Relaxed surfaces of CoIr14Ga16 (Fm-3m)

Miller indices refer to the conventional cell with roughly a = 12.0 Å. A slab's termination, or an adsorbate's site, needn't be the most stable one. Unless it was free, the lattice is the bulk crystal's, which may come from another functional.

A (110) slab (3 Co, 48 Ga and 42 Ir atoms), relaxed in r2SCAN with the first 31 atoms held:
93
Lattice="8.4899 0 0 0 12.0066 0 0 0 25.0276" pbc="T T F"
Ga 4.245 4.57 11.405
Ga 4.245 7.437 11.405
Ir 2.138 0 11.485
Ir 6.352 0 11.485
Ga 4.245 1.48 11.471
Ir 2.122 3.002 11.5
Ir 6.367 3.002 11.5
Ga 0 4.523 11.53
Ir 2.107 6.003 11.516
Ir 6.383 6.003 11.516
Ga 0 7.483 11.53
Ir 2.122 9.005 11.5
Ir 6.367 9.005 11.5
Ga 4.245 10.527 11.471
Ga 0 1.433 11.595
Ga 0 10.573 11.595
Ir 4.245 0 13.623
Ga 2.027 1.433 13.623
Ga 6.463 1.433 13.623
Ir 0 3.023 13.623
Ir 4.245 3.002 13.623
Ga 2.093 4.523 13.623
Ga 6.397 4.523 13.623
Co 0 6.003 13.623
Ir 4.245 6.003 13.623
Ga 2.093 7.483 13.623
Ga 6.397 7.483 13.623
Ir 0 8.983 13.623
Ir 4.245 9.005 13.623
Ga 2.027 10.573 13.623
Ga 6.463 10.573 13.623
Ga 0 1.506 7.031
Ga 4.245 1.478 7.015
Ga 4.245 4.534 6.985
Ga 4.245 7.472 6.985
Ga 0 10.501 7.031
Ga 4.245 10.528 7.015
Ga 0 4.445 7.111
Ga 0 7.561 7.111
Ir 2.105 6.003 7.323
Ir 6.385 6.003 7.323
Ir 2.126 0 7.352
Ir 6.364 0 7.352
Ir 2.156 3.015 7.366
Ir 6.334 3.015 7.366
Ir 2.156 8.992 7.366
Ir 6.334 8.992 7.366
Ga 2.143 1.48 9.346
Ga 6.347 1.48 9.346
Ga 2.191 4.55 9.344
Ga 6.299 4.55 9.344
Ga 2.191 7.456 9.344
Ga 6.299 7.456 9.344
Ga 2.143 10.527 9.346
Ga 6.347 10.527 9.346
Co 4.245 0 9.411
Ir 0 6.003 9.447
Ir 0 0 9.473
Ir 0 2.998 9.464
Ir 4.245 2.976 9.471
Ir 0 9.009 9.464
Ir 4.245 9.03 9.471
Ir 2.159 0 15.695
Ir 6.331 0 15.695
Ga 0 1.434 15.681
Ir 2.125 3.002 15.657
Ir 6.365 3.002 15.657
Ir 2.169 6.003 15.689
Ir 6.32 6.003 15.689
Ir 2.125 9.004 15.657
Ir 6.365 9.004 15.657
Ga 0 10.572 15.681
Ga 4.245 1.485 15.772
Ga 0 4.529 15.768
Ga 0 7.478 15.768
Ga 4.245 10.521 15.772
Ga 4.245 4.555 15.983
Ga 4.245 7.452 15.983
Ir 0 0 17.741
Co 4.245 0 17.743
Ir 0 2.896 17.725
Ir 0 9.11 17.725
Ir 4.245 2.866 17.794
Ir 0 6.003 17.777
Ir 4.245 9.141 17.794
Ga 2.091 4.377 18.018
Ga 6.399 4.377 18.018
Ga 2.091 7.629 18.018
Ga 6.399 7.629 18.018
Ga 2.147 1.415 18.142
Ga 6.343 1.415 18.142
Ga 2.147 10.591 18.142
Ga 6.343 10.591 18.142

A (331) slab (4 Co, 64 Ga and 56 Ir atoms), relaxed in r2SCAN with the first 43 atoms held:
124
Lattice="8.4899 0 0 4.245 18.5033 0 0 0 25.338" pbc="T T F"
Ga 8.49 4.883 10.914
Ga 4.245 4.957 11.025
Ga 6.338 14.101 10.952
Ga 10.642 14.101 10.952
Ir 2.122 3.409 11.292
Ir 6.367 3.409 11.292
Co 4.245 12.66 11.292
Ir 8.49 12.66 11.292
Ga 8.49 1.86 11.559
Ga 6.338 11.22 11.631
Ga 10.642 11.22 11.631
Ga 4.245 1.934 11.67
Ir 2.138 0.49 11.995
Ir 6.352 0.49 11.995
Ir 8.49 9.739 11.98
Ir 4.245 9.76 11.975
Ga 4.245 17.573 12.217
Ga 2.218 8.212 12.34
Ga 6.272 8.212 12.34
Ga 8.49 17.557 12.349
Ir 8.49 6.817 12.669
Ir 6.367 16.069 12.669
Ir 10.612 16.069 12.669
Ga 2.218 5.422 12.998
Ga 6.272 5.422 12.998
Ga 4.245 14.581 12.989
Ga 8.49 14.564 13.121
Ir 6.352 13.144 13.343
Ir 10.628 13.144 13.343
Ir 4.245 3.874 13.363
Ir 8.49 3.895 13.358
Ga 2.152 2.414 13.707
Ga 6.338 2.414 13.707
Ga 4.245 11.7 13.668
Ga 8.49 11.774 13.779
Co 4.245 0.974 14.046
Ir 8.49 0.974 14.046
Ir 6.367 10.226 14.046
Ir 10.612 10.226 14.046
Ga 4.245 8.677 14.313
Ga 8.49 8.751 14.424
Ga 6.397 18.037 14.386
Ga 10.583 18.037 14.386
Ga 8.49 0.54 7.135
Ir 1.893 2.085 7.449
Ir 6.597 2.085 7.448
Ga 4.245 1.062 7.454
Ga 6.348 10.106 7.585
Ga 10.631 10.106 7.585
Ga 2.096 7.181 7.953
Ga 6.393 7.181 7.954
Ir 4.245 8.688 8.048
Ir 8.49 8.651 8.025
Ga 8.49 16.392 8.049
Ga 4.245 16.458 7.984
Ir 6.439 17.897 7.964
Ir 10.542 17.898 7.964
Ga 2.169 4.396 8.523
Ga 6.32 4.395 8.524
Ga 4.245 13.544 8.584
Ga 8.49 13.582 8.616
Ir 4.244 5.882 8.681
Co 8.489 5.882 8.671
Ir 6.337 15.053 8.66
Ir 10.642 15.053 8.66
Ir 8.491 3.184 9.134
Ir 4.245 2.967 9.284
Ir 6.367 12.174 9.251
Ir 10.612 12.174 9.25
Ga 4.244 10.807 9.409
Ga 8.49 10.754 9.414
Ga 2.088 1.382 9.667
Ga 6.402 1.382 9.667
Ir 2.136 9.262 10.031
Ir 6.354 9.262 10.031
Ir 8.49 18.466 9.977
Ga 6.292 17.038 10.249
Ga 10.687 17.038 10.249
Ga 8.49 7.768 10.28
Ga 4.245 7.749 10.371
Ir 2.096 6.316 10.629
Ir 6.394 6.316 10.629
Ir 4.245 15.555 10.682
Ir 8.49 15.566 10.683
Ir 2.089 7.315 14.702
Ir 6.401 7.315 14.702
Ir 4.245 16.55 14.655
Ir 8.49 16.59 14.659
Ga 4.245 5.922 14.955
Ga 8.49 5.87 15.061
Ga 6.441 15.058 15.067
Ga 10.539 15.059 15.067
Ir 2.121 4.381 15.332
Ir 6.369 4.381 15.333
Ir 4.245 13.616 15.318
Ga 4.246 2.871 15.669
Ga 8.49 2.873 15.944
Ga 6.398 12.082 15.953
Ga 10.584 12.082 15.951
Ir 2.088 1.419 16.084
Ir 6.403 1.418 16.085
Ir 8.49 10.583 16.108
Ir 4.245 10.665 16.07
Ga 8.49 0.013 16.692
Ir 4.246 7.827 16.66
Co 8.491 7.768 16.669
Ir 6.396 17.043 16.674
Ir 10.584 17.042 16.673
Ga 6.381 9.269 16.765
Ga 10.6 9.27 16.764
Ga 4.245 0.03 16.912
Ir 4.246 5.007 17.26
Ir 8.49 4.974 17.327
Ga 2.112 6.47 17.345
Ga 6.379 6.471 17.346
Ir 6.329 14.183 17.322
Ir 10.65 14.183 17.322
Ga 4.245 15.736 17.283
Ga 8.49 15.638 17.375
Ga 8.49 12.831 17.471
Ga 4.245 12.663 17.716
Ga 2.089 3.545 17.887
Ga 6.402 3.545 17.888
Ir 4.245 2.32 17.963

A (111) slab (2 Co, 32 Ga and 28 Ir atoms), relaxed in r2SCAN with the first 27 atoms held:
62
Lattice="8.4899 0 0 -4.245 7.3525 0 0 0 28.184" pbc="T T F"
Ga 2.152 1.242 11.48
Ga 6.338 1.242 11.48
Ga 4.245 4.868 11.48
Ga 0 4.902 11.609
Ir 4.245 0.018 12.346
Ir 2.138 3.667 12.346
Ir 6.352 3.667 12.346
Ir 0 0 12.359
Ga 4.245 2.451 13.189
Ga 0 2.561 13.264
Ga -2.027 6.072 13.264
Ga 2.027 6.072 13.264
Ir 2.122 1.225 14.092
Ir 6.367 1.225 14.092
Ir 4.245 4.902 14.092
Ga -2.027 3.731 14.92
Ga 2.027 3.731 14.92
Ga 0 7.243 14.92
Ga 0 0 14.995
Ir 0 2.433 15.838
Ir 4.245 2.451 15.825
Ir -2.138 6.136 15.838
Ir 2.138 6.136 15.838
Ga 0 4.902 16.575
Ga 2.093 1.208 16.704
Ga 6.397 1.208 16.704
Ga 4.245 4.936 16.704
Ir 4.245 0.032 7.54
Ga 4.245 2.5 7.938
Ga -2.123 6.095 7.922
Ga 2.123 6.095 7.922
Ga 0 2.482 8.073
Ir 4.245 4.901 8.948
Ir 2.071 1.247 8.969
Ir 6.419 1.247 8.969
Ir 0 4.862 9.012
Ga 2.149 3.668 9.553
Ga 6.34 3.668 9.553
Ga 4.245 7.34 9.601
Ga 4.245 0.049 9.874
Ir 0 2.459 10.726
Co 4.245 2.474 10.661
Ir -2.133 6.107 10.713
Ir 2.133 6.107 10.713
Co 0 0.025 17.507
Ir 4.245 0.013 17.473
Ir -2.111 3.662 17.491
Ir 2.111 3.662 17.491
Ga -2.171 6.151 18.336
Ga 2.171 6.151 18.336
Ga 0 2.428 18.612
Ga 4.245 2.437 18.573
Ir 4.245 4.84 19.216
Ir 0 4.881 19.174
Ir 2.12 1.28 19.263
Ir 6.37 1.28 19.263
Ga -2.092 3.66 20.232
Ga 2.092 3.66 20.232
Ga 4.245 0.029 20.368
Ga 0 0.107 20.398
Ir -2.149 6.115 20.686
Ir 2.149 6.115 20.686
